Relaxed structures from a DFT study of a neutral In atom on Si's site in clean Si(001)-2×1, with its top two layers of Ge

They can include metastable forms and reference structures, such as a clean host or a free molecule. Learned potentials proposed many of the starting structures, and made any amorphous part.

A slab (Ge32H32InSi191, net moment 1 μB), relaxed in r2SCAN+rVV10 with the first 64 atoms held:
256
Lattice="15.3748 0 0 0 15.3748 0 0 0 32.5" pbc="T T F"
H 1.133 1.922 6
H 2.711 1.922 6
H 4.977 1.922 6
H 6.554 1.922 6
H 8.82 1.922 6
H 10.398 1.922 6
H 12.664 1.922 6
H 14.242 1.922 6
H 1.133 5.766 6
H 2.711 5.766 6
H 4.977 5.766 6
H 6.554 5.766 6
H 8.82 5.766 6
H 10.398 5.766 6
H 12.664 5.766 6
H 14.242 5.766 6
H 1.133 9.609 6
H 2.711 9.609 6
H 4.977 9.609 6
H 6.554 9.609 6
H 8.82 9.609 6
H 10.398 9.609 6
H 12.664 9.609 6
H 14.242 9.609 6
H 1.133 13.453 6
H 2.711 13.453 6
H 4.977 13.453 6
H 6.554 13.453 6
H 8.82 13.453 6
H 10.398 13.453 6
H 12.664 13.453 6
H 14.242 13.453 6
Si 0 1.922 6.968
Si 3.844 1.922 6.968
Si 7.687 1.922 6.968
Si 11.531 1.922 6.968
Si 0 5.766 6.968
Si 3.844 5.766 6.968
Si 7.687 5.766 6.968
Si 11.531 5.766 6.968
Si 0 9.609 6.968
Si 3.844 9.609 6.968
Si 7.687 9.609 6.968
Si 11.531 9.609 6.968
Si 0 13.453 6.968
Si 3.844 13.453 6.968
Si 7.687 13.453 6.968
Si 11.531 13.453 6.968
Si 0 0 8.327
Si 3.844 0 8.327
Si 7.687 0 8.327
Si 11.531 0 8.327
Si 0 3.844 8.327
Si 3.844 3.844 8.327
Si 7.687 3.844 8.327
Si 11.531 3.844 8.327
Si 0 7.687 8.327
Si 3.844 7.687 8.327
Si 7.687 7.687 8.327
Si 11.531 7.687 8.327
Si 0 11.531 8.327
Si 3.844 11.531 8.327
Si 7.687 11.531 8.327
Si 11.531 11.531 8.327
Si 1.923 0 9.678
Si 5.767 0 9.688
Si 9.609 0 9.682
Si 13.452 0 9.688
Si 1.922 3.844 9.682
Si 5.766 3.844 9.687
Si 9.609 3.844 9.683
Si 13.452 3.844 9.687
Si 1.922 7.687 9.68
Si 5.766 7.687 9.687
Si 9.609 7.687 9.682
Si 13.453 7.687 9.687
Si 1.922 11.531 9.682
Si 5.766 11.531 9.687
Si 9.609 11.531 9.683
Si 13.453 11.531 9.687
Si 1.923 1.919 11.035
Si 5.767 1.922 11.048
Si 9.609 1.922 11.039
Si 13.451 1.922 11.048
Si 1.921 5.767 11.036
Si 5.766 5.766 11.048
Si 9.609 5.766 11.039
Si 13.452 5.766 11.047
Si 1.922 9.608 11.037
Si 5.766 9.609 11.047
Si 9.609 9.609 11.039
Si 13.452 9.609 11.047
Si 1.923 13.456 11.034
Si 5.767 13.453 11.049
Si 9.609 13.453 11.039
Si 13.451 13.453 11.049
Si 0.007 1.918 12.397
Si 3.838 1.919 12.399
Si 7.694 1.923 12.405
Si 11.523 1.923 12.404
Si 0.005 5.766 12.4
Si 3.837 5.768 12.399
Si 7.693 5.766 12.403
Si 11.525 5.767 12.402
Si 0.005 9.608 12.4
Si 3.838 9.607 12.399
Si 7.693 9.607 12.403
Si 11.525 9.608 12.402
Si 0.008 13.457 12.397
Si 3.838 13.456 12.399
Si 7.694 13.451 12.405
Si 11.524 13.453 12.404
Si 0.003 0 13.762
Si 3.833 0 13.763
Si 7.693 0 13.763
Si 11.517 0.001 13.764
Si 0.017 3.839 13.751
Si 3.835 3.843 13.752
Si 7.7 3.846 13.764
Si 11.523 3.847 13.762
Si 0.006 7.687 13.761
Si 3.835 7.687 13.762
Si 7.693 7.687 13.764
Si 11.52 7.688 13.763
Si 0.018 11.535 13.75
Si 3.836 11.532 13.752
Si 7.7 11.528 13.764
Si 11.523 11.529 13.762
Si 1.916 0 15.138
Si 5.763 0 15.107
Si 9.604 0 15.143
Si 13.446 0.001 15.107
Si 1.926 3.843 15.132
Si 5.762 3.845 15.094
Si 13.463 3.837 15.089
Si 9.612 3.854 15.147
Si 1.919 7.687 15.137
Si 5.763 7.686 15.107
Si 9.606 7.687 15.142
Si 13.45 7.687 15.104
Si 1.927 11.53 15.132
Si 5.762 11.529 15.094
Si 9.613 11.521 15.146
Si 13.465 11.539 15.087
Si 13.464 5.752 16.441
Si 13.467 9.625 16.438
Si 5.758 13.445 16.449
Si 1.919 1.924 16.502
Si 5.759 1.93 16.45
Si 9.605 1.928 16.506
Si 13.448 1.927 16.456
Si 1.927 5.763 16.5
Si 5.766 5.759 16.453
Si 9.61 5.776 16.522
Si 1.928 9.61 16.501
Si 5.765 9.615 16.452
Si 9.611 9.599 16.521
Si 1.919 13.449 16.501
Si 9.605 13.447 16.505
Si 13.449 13.449 16.454
Si 3.864 1.921 17.838
Si 7.653 1.94 17.834
Si 11.551 1.93 17.843
Si 15.346 1.928 17.837
Si 3.87 5.767 17.84
Si 7.652 5.775 17.849
Si 11.578 5.766 17.832
Si 15.355 5.761 17.833
Si 3.872 9.602 17.841
Si 7.652 9.6 17.847
Si 11.582 9.611 17.827
Si 15.356 9.612 17.833
Si 7.653 13.436 17.832
Si 11.552 13.447 17.84
Si 15.346 13.447 17.836
Si 3.864 13.45 17.836
Si 7.631 0 19.158
Si 11.572 0 19.194
Si 15.343 -0.001 19.185
Si 3.866 3.844 19.194
Si 15.32 3.847 19.204
Si 7.628 3.857 19.215
Si 11.547 3.853 19.21
Si 0.025 7.686 19.185
Si 3.891 7.684 19.211
Si 7.591 7.689 19.206
Si 11.746 7.692 19.152
Si 3.865 11.527 19.193
Si 7.627 11.519 19.211
Si 11.551 11.523 19.204
Si 15.322 11.527 19.202
Si 3.884 15.372 19.196
Si 9.583 0 20.426
Si 1.923 -0.001 20.475
Si 1.907 3.842 20.48
Si 9.586 3.819 20.501
Si 1.95 7.685 20.481
Si 1.908 11.53 20.479
Si 9.588 11.556 20.491
Si 13.468 0 20.621
Si 5.734 3.842 20.643
Si 13.427 3.841 20.639
Si 5.756 7.682 20.649
In 9.709 7.679 20.62
Si 13.557 7.685 20.623
Si 5.735 11.528 20.64
Si 13.429 11.532 20.636
Si 5.776 15.373 20.623
Si 1.912 1.919 21.811
Si 9.593 1.875 21.787
Si 1.924 5.763 21.813
Si 1.924 9.608 21.811
Si 1.911 13.453 21.811
Si 9.593 13.497 21.783
Si 5.759 1.913 22.008
Si 13.443 1.914 22.01
Si 5.764 5.759 22.034
Si 13.475 5.769 22.015
Si 5.759 9.608 22.026
Si 13.48 9.603 22.008
Si 5.757 13.456 22.008
Si 13.444 13.458 22.009
Si 9.608 5.531 22.083
Si 9.613 9.851 22.073
Ge 11.437 1.789 23.296
Ge 7.736 2.054 23.347
Ge 7.735 13.307 23.342
Ge 3.78 13.591 23.35
Ge 11.437 13.591 23.292
Ge 3.78 1.784 23.35
Ge 0.044 2.054 23.353
Ge 0.068 5.624 23.363
Ge 3.782 5.897 23.364
Ge 3.78 9.477 23.362
Ge 0.068 9.747 23.363
Ge 0.045 13.318 23.353
Ge 7.656 5.578 23.501
Ge 11.578 5.912 23.482
Ge 11.581 9.453 23.468
Ge 7.66 9.758 23.479
Ge 2.865 3.839 24.199
Ge 0.981 7.685 24.201
Ge 8.623 7.671 24.202
Ge 2.864 11.537 24.197
Ge 10.605 11.494 24.24
Ge 0.968 15.373 24.192
Ge 8.651 15.367 24.171
Ge 10.602 3.875 24.26
Ge 3.332 0 25.043
Ge 11.018 15.373 25.029
Ge 0.501 3.834 25.051
Ge 8.185 3.757 25.129
Ge 3.341 7.688 25.05
Ge 10.98 7.689 25.116
Ge 0.5 11.537 25.05
Ge 8.191 11.585 25.099

A slab (Ge32H32InSi191, net moment 1 μB), relaxed in r2SCAN+rVV10 with the first 64 atoms held:
256
Lattice="15.3748 0 0 0 15.3748 0 0 0 32.5" pbc="T T F"
H 1.133 1.922 6
H 2.711 1.922 6
H 4.977 1.922 6
H 6.554 1.922 6
H 8.82 1.922 6
H 10.398 1.922 6
H 12.664 1.922 6
H 14.242 1.922 6
H 1.133 5.766 6
H 2.711 5.766 6
H 4.977 5.766 6
H 6.554 5.766 6
H 8.82 5.766 6
H 10.398 5.766 6
H 12.664 5.766 6
H 14.242 5.766 6
H 1.133 9.609 6
H 2.711 9.609 6
H 4.977 9.609 6
H 6.554 9.609 6
H 8.82 9.609 6
H 10.398 9.609 6
H 12.664 9.609 6
H 14.242 9.609 6
H 1.133 13.453 6
H 2.711 13.453 6
H 4.977 13.453 6
H 6.554 13.453 6
H 8.82 13.453 6
H 10.398 13.453 6
H 12.664 13.453 6
H 14.242 13.453 6
Si 0 1.922 6.968
Si 3.844 1.922 6.968
Si 7.687 1.922 6.968
Si 11.531 1.922 6.968
Si 0 5.766 6.968
Si 3.844 5.766 6.968
Si 7.687 5.766 6.968
Si 11.531 5.766 6.968
Si 0 9.609 6.968
Si 3.844 9.609 6.968
Si 7.687 9.609 6.968
Si 11.531 9.609 6.968
Si 0 13.453 6.968
Si 3.844 13.453 6.968
Si 7.687 13.453 6.968
Si 11.531 13.453 6.968
Si 0 0 8.327
Si 3.844 0 8.327
Si 7.687 0 8.327
Si 11.531 0 8.327
Si 0 3.844 8.327
Si 3.844 3.844 8.327
Si 7.687 3.844 8.327
Si 11.531 3.844 8.327
Si 0 7.687 8.327
Si 3.844 7.687 8.327
Si 7.687 7.687 8.327
Si 11.531 7.687 8.327
Si 0 11.531 8.327
Si 3.844 11.531 8.327
Si 7.687 11.531 8.327
Si 11.531 11.531 8.327
Si 5.767 0.001 9.687
Si 9.609 0 9.683
Si 13.452 0.001 9.687
Si 1.922 3.843 9.683
Si 5.766 3.844 9.687
Si 9.609 3.844 9.683
Si 13.453 3.844 9.687
Si 1.922 7.687 9.68
Si 5.766 7.688 9.686
Si 9.609 7.687 9.682
Si 13.452 7.688 9.686
Si 1.922 11.531 9.682
Si 5.766 11.532 9.687
Si 9.609 11.531 9.682
Si 13.453 11.532 9.687
Si 1.921 15.373 9.68
Si 1.921 1.917 11.036
Si 5.768 1.922 11.049
Si 9.609 1.921 11.039
Si 13.451 1.922 11.049
Si 1.922 5.767 11.036
Si 5.767 5.767 11.047
Si 9.609 5.766 11.039
Si 13.452 5.767 11.047
Si 1.923 9.608 11.035
Si 5.767 9.609 11.046
Si 9.609 9.608 11.038
Si 13.451 9.609 11.046
Si 1.921 13.453 11.038
Si 5.769 13.454 11.048
Si 9.609 13.453 11.04
Si 13.45 13.453 11.048
Si 0.006 1.919 12.399
Si 3.837 1.918 12.399
Si 7.695 1.921 12.405
Si 11.524 1.923 12.406
Si 0.005 5.77 12.398
Si 3.839 5.768 12.399
Si 7.693 5.767 12.403
Si 11.525 5.768 12.403
Si 0.005 9.607 12.396
Si 3.839 9.609 12.397
Si 7.694 9.607 12.402
Si 11.525 9.608 12.403
Si 0.002 13.454 12.4
Si 3.84 13.456 12.398
Si 7.695 13.45 12.406
Si 11.524 13.451 12.406
Si 0.009 -0.001 13.763
Si 3.843 -0.001 13.763
Si 11.525 -0.001 13.764
Si 0.009 3.845 13.75
Si 3.828 3.843 13.751
Si 7.695 3.846 13.763
Si 11.518 3.848 13.764
Si 0.007 7.69 13.761
Si 3.84 7.69 13.759
Si 7.699 7.688 13.765
Si 11.523 7.689 13.765
Si 0.003 11.528 13.752
Si 3.835 11.533 13.752
Si 7.697 11.526 13.764
Si 11.517 11.527 13.765
Si 7.701 15.373 13.765
Si 1.928 0.006 15.136
Si 5.755 3.835 15.09
Si 13.457 3.846 15.09
Si 1.918 3.855 15.131
Si 9.605 3.854 15.147
Si 1.924 7.699 15.132
Si 5.768 7.685 15.105
Si 9.611 7.688 15.145
Si 13.454 7.691 15.108
Si 1.918 11.543 15.12
Si 5.761 11.524 15.097
Si 13.451 11.52 15.099
Si 5.774 15.367 15.111
Si 9.614 15.371 15.144
Si 13.454 15.37 15.107
Si 9.606 11.516 15.15
Si 13.459 1.93 16.444
Si 5.755 5.751 16.441
Si 13.454 5.761 16.447
Si 13.458 13.437 16.45
Si 1.927 1.935 16.495
Si 5.768 1.922 16.453
Si 9.611 1.926 16.503
Si 1.918 5.779 16.498
Si 9.605 5.776 16.522
Si 1.919 9.63 16.487
Si 5.767 9.609 16.456
Si 9.607 9.596 16.531
Si 13.44 9.609 16.469
Si 5.775 13.437 16.458
Si 9.613 13.442 16.507
Si 1.926 13.456 16.496
Si 3.87 1.936 17.835
Si 7.664 1.914 17.839
Si 11.564 1.932 17.827
Si 15.355 1.939 17.828
Si 3.864 5.779 17.832
Si 7.637 5.758 17.834
Si 11.569 5.774 17.841
Si 15.347 5.797 17.835
Si 3.859 9.631 17.825
Si 15.355 9.637 17.827
Si 7.671 13.422 17.848
Si 11.565 13.419 17.834
Si 3.872 13.451 17.831
Si 15.356 13.466 17.832
Si 7.652 9.581 17.858
Si 11.551 9.584 17.877
Si 11.594 15.364 19.145
Si 3.874 0.004 19.177
Si 15.341 0.018 19.186
Si 7.655 3.84 19.197
Si 3.893 3.862 19.196
Si 11.588 3.855 19.2
Si 15.358 3.869 19.178
Si 3.819 7.714 19.176
Si 7.507 7.652 19.198
Si 11.612 7.656 19.235
Si 15.342 7.73 19.193
Si 3.899 11.539 19.205
Si 7.679 11.495 19.224
Si 11.577 11.51 19.233
Si 15.354 11.552 19.196
Si 7.645 15.356 19.185
Si 9.642 15.293 20.402
Si 1.923 0.009 20.471
Si 9.624 3.734 20.471
Si 1.931 3.858 20.475
Si 1.898 7.706 20.478
Si 1.938 11.547 20.481
Si 9.627 11.48 20.54
Si 5.746 -0.001 20.612
Si 13.449 0.022 20.606
Si 5.781 3.855 20.634
Si 13.484 3.872 20.616
Si 5.656 7.726 20.618
Si 13.48 7.757 20.626
Si 5.791 11.545 20.644
Si 13.482 11.568 20.645
In 9.529 7.58 20.738
Si 9.612 1.788 21.735
Si 1.931 1.933 21.802
Si 1.91 5.781 21.808
Si 1.92 9.624 21.812
Si 9.622 13.442 21.778
Si 1.932 13.469 21.817
Si 5.757 1.919 21.985
Si 13.486 1.95 21.978
Si 5.698 5.809 21.978
Si 13.517 5.823 21.958
Si 5.752 9.634 22.036
Si 5.782 13.471 22.013
Si 13.455 13.502 22.011
Si 13.447 9.671 22.052
Si 9.625 9.755 22.144
Si 9.556 5.237 22.235
Ge 7.775 1.806 23.24
Ge 0.068 1.807 23.343
Ge 3.795 2.068 23.345
Ge 11.486 2.123 23.256
Ge 11.567 6.014 23.299
Ge 11.46 13.451 23.327
Ge 7.787 13.623 23.305
Ge 3.759 5.649 23.361
Ge 0.061 5.932 23.375
Ge 7.588 6.114 23.404
Ge 0.065 9.513 23.361
Ge 3.773 9.769 23.368
Ge 3.804 13.335 23.357
Ge 0.059 13.621 23.355
Ge 7.636 9.583 23.548
Ge 11.598 10.04 23.571
Ge 2.879 0.015 24.191
Ge 10.525 0.132 24.174
Ge 0.973 3.864 24.191
Ge 8.332 3.971 24.201
Ge 2.856 7.712 24.204
Ge 10.556 7.983 24.22
Ge 0.981 11.57 24.203
Ge 8.623 11.603 24.339
Ge 10.803 4.067 24.6
Ge 0.514 0.029 25.044
Ge 8.159 0.074 25.014
Ge 3.339 3.851 25.041
Ge 0.494 7.726 25.056
Ge 8.213 7.767 25.134
Ge 3.343 11.56 25.053
Ge 11.05 11.833 25.208

A slab (Ge32H32InSi191, net moment 1 μB), relaxed in r2SCAN+rVV10 with the first 64 atoms held:
256
Lattice="15.3748 0 0 0 15.3748 0 0 0 32.5" pbc="T T F"
H 1.133 1.922 6
H 2.711 1.922 6
H 4.977 1.922 6
H 6.554 1.922 6
H 8.82 1.922 6
H 10.398 1.922 6
H 12.664 1.922 6
H 14.242 1.922 6
H 1.133 5.766 6
H 2.711 5.766 6
H 4.977 5.766 6
H 6.554 5.766 6
H 8.82 5.766 6
H 10.398 5.766 6
H 12.664 5.766 6
H 14.242 5.766 6
H 1.133 9.609 6
H 2.711 9.609 6
H 4.977 9.609 6
H 6.554 9.609 6
H 8.82 9.609 6
H 10.398 9.609 6
H 12.664 9.609 6
H 14.242 9.609 6
H 1.133 13.453 6
H 2.711 13.453 6
H 4.977 13.453 6
H 6.554 13.453 6
H 8.82 13.453 6
H 10.398 13.453 6
H 12.664 13.453 6
H 14.242 13.453 6
Si 0 1.922 6.968
Si 3.844 1.922 6.968
Si 7.687 1.922 6.968
Si 11.531 1.922 6.968
Si 0 5.766 6.968
Si 3.844 5.766 6.968
Si 7.687 5.766 6.968
Si 11.531 5.766 6.968
Si 0 9.609 6.968
Si 3.844 9.609 6.968
Si 7.687 9.609 6.968
Si 11.531 9.609 6.968
Si 0 13.453 6.968
Si 3.844 13.453 6.968
Si 7.687 13.453 6.968
Si 11.531 13.453 6.968
Si 0 0 8.327
Si 3.844 0 8.327
Si 7.687 0 8.327
Si 11.531 0 8.327
Si 0 3.844 8.327
Si 3.844 3.844 8.327
Si 7.687 3.844 8.327
Si 11.531 3.844 8.327
Si 0 7.687 8.327
Si 3.844 7.687 8.327
Si 7.687 7.687 8.327
Si 11.531 7.687 8.327
Si 0 11.531 8.327
Si 3.844 11.531 8.327
Si 7.687 11.531 8.327
Si 11.531 11.531 8.327
Si 5.766 0 9.688
Si 9.608 0 9.684
Si 1.921 3.843 9.682
Si 5.765 3.844 9.688
Si 9.609 3.844 9.684
Si 13.454 3.843 9.687
Si 1.922 7.687 9.682
Si 5.766 7.687 9.688
Si 9.61 7.688 9.684
Si 13.454 7.688 9.687
Si 1.92 11.535 9.679
Si 5.766 11.531 9.688
Si 9.608 11.532 9.684
Si 13.455 11.536 9.683
Si 1.92 15.37 9.679
Si 13.455 15.37 9.684
Si 1.915 1.915 11.031
Si 5.766 1.921 11.049
Si 9.608 1.922 11.041
Si 13.46 1.915 11.039
Si 1.921 5.765 11.04
Si 5.765 5.765 11.049
Si 9.61 5.766 11.041
Si 13.454 5.766 11.048
Si 1.915 9.615 11.031
Si 5.766 9.609 11.049
Si 9.609 9.61 11.041
Si 13.461 9.617 11.038
Si 1.921 13.453 11.041
Si 9.607 13.453 11.042
Si 5.765 13.453 11.05
Si 13.451 13.453 11.051
Si 0.004 1.919 12.403
Si 3.828 1.91 12.39
Si 7.691 1.927 12.409
Si 11.537 1.911 12.388
Si 0.006 5.765 12.406
Si 3.838 5.765 12.404
Si 7.693 5.765 12.405
Si 11.528 5.767 12.403
Si 0.006 9.61 12.403
Si 3.829 9.62 12.389
Si 7.692 9.605 12.409
Si 11.539 9.622 12.387
Si 0.004 13.452 12.405
Si 3.838 13.453 12.406
Si 7.691 13.453 12.408
Si 11.523 13.454 12.407
Si 3.822 3.826 13.743
Si 11.54 3.827 13.741
Si 3.818 7.704 13.744
Si 11.537 7.708 13.739
Si 0.003 -0.001 13.765
Si 3.83 -0.001 13.765
Si 7.69 0.003 13.766
Si 11.518 0.002 13.766
Si 0.01 3.841 13.764
Si 7.698 3.85 13.773
Si 0.006 7.688 13.764
Si 7.695 7.682 13.771
Si 0.009 11.531 13.765
Si 3.837 11.531 13.764
Si 7.696 11.528 13.767
Si 11.524 11.532 13.764
Si 5.759 0.003 15.111
Si 9.602 0.006 15.146
Si 13.447 0 15.109
Si 1.924 3.842 15.142
Si 5.743 3.835 15.086
Si 9.64 3.838 15.117
Si 13.456 3.844 15.107
Si 1.919 7.684 15.143
Si 5.741 7.697 15.085
Si 9.637 7.698 15.113
Si 13.452 7.686 15.107
Si 1.924 11.529 15.142
Si 5.766 11.528 15.112
Si 9.611 11.528 15.145
Si 13.455 11.531 15.108
Si 1.915 15.373 15.142
Si 5.629 5.767 16.383
Si 9.741 5.771 16.426
Si 1.917 1.921 16.508
Si 5.757 1.926 16.464
Si 9.603 1.932 16.512
Si 13.449 1.923 16.46
Si 1.899 5.762 16.516
Si 13.478 5.764 16.466
Si 1.92 9.607 16.509
Si 5.762 9.604 16.464
Si 9.607 9.603 16.51
Si 13.452 9.608 16.459
Si 1.919 13.451 16.51
Si 5.763 13.454 16.463
Si 9.606 13.454 16.508
Si 13.451 13.452 16.463
Si 3.861 1.918 17.847
Si 11.55 1.919 17.844
Si 15.345 1.922 17.844
Si 3.83 5.766 17.842
Si 11.594 5.765 17.835
Si 3.866 9.605 17.847
Si 11.555 9.605 17.842
Si 15.348 9.608 17.844
Si 15.348 13.447 17.849
Si 3.865 13.456 17.847
Si 7.661 13.453 17.848
Si 11.552 13.454 17.845
Si 7.652 1.899 17.853
In 7.672 5.763 17.859
Si 15.351 5.759 17.852
Si 7.659 9.642 17.852
Si 3.888 0 19.214
Si 11.578 0.001 19.208
Si 15.346 0 19.2
Si 3.862 3.841 19.203
Si 11.538 3.841 19.201
Si 15.315 3.836 19.216
Si 3.895 7.688 19.213
Si 11.581 7.686 19.206
Si 15.35 7.686 19.203
Si 3.863 11.531 19.2
Si 11.551 11.527 19.197
Si 15.32 11.524 19.212
Si 7.629 11.55 19.218
Si 7.656 15.361 19.207
Si 7.607 3.699 19.333
Si 7.663 7.842 19.328
Si 1.926 0.002 20.492
Si 9.617 0.012 20.487
Si 1.905 3.838 20.491
Si 9.594 3.816 20.523
Si 1.933 7.692 20.491
Si 9.646 7.722 20.528
Si 1.908 11.529 20.49
Si 9.596 11.53 20.489
Si 5.778 -0.001 20.65
Si 13.415 3.833 20.642
Si 13.472 7.682 20.64
Si 5.732 11.53 20.648
Si 13.423 11.522 20.64
Si 13.469 15.37 20.639
Si 5.706 3.806 20.691
Si 5.766 7.715 20.684
Si 1.92 1.92 21.835
Si 1.914 5.765 21.82
Si 9.596 5.769 21.821
Si 1.924 9.612 21.831
Si 1.911 13.453 21.821
Si 9.604 13.46 21.81
Si 9.632 1.901 21.876
Si 9.639 9.642 21.879
Si 13.443 1.91 22.028
Si 5.758 5.763 22.037
Si 13.442 5.757 22.017
Si 13.452 9.6 22.025
Si 13.441 13.445 22.013
Si 5.753 13.453 22.036
Si 5.733 1.895 22.075
Si 5.735 9.631 22.068
Ge 11.46 13.554 23.346
Ge 11.5 1.739 23.42
Ge 3.763 1.752 23.415
Ge 0.047 2.053 23.366
Ge 7.734 2.051 23.387
Ge 0.044 5.627 23.359
Ge 7.738 5.629 23.37
Ge 3.772 5.888 23.369
Ge 11.463 5.867 23.357
Ge 11.517 9.448 23.431
Ge 3.769 9.48 23.407
Ge 0.052 9.742 23.367
Ge 7.738 9.756 23.378
Ge 0.039 13.315 23.356
Ge 7.745 13.31 23.351
Ge 3.766 13.579 23.372
Ge 2.844 3.83 24.218
Ge 10.567 3.806 24.215
Ge 0.96 7.68 24.211
Ge 8.661 7.69 24.208
Ge 2.822 11.534 24.232
Ge 10.582 11.496 24.231
Ge 0.951 15.366 24.219
Ge 8.669 15.368 24.219
Ge 0.48 3.842 25.056
Ge 8.201 3.845 25.068
Ge 11.022 7.636 25.068
Ge 3.317 7.67 25.074
Ge 0.457 11.535 25.063
Ge 8.2 11.545 25.072
Ge 3.299 15.339 25.097
Ge 11.035 15.309 25.081
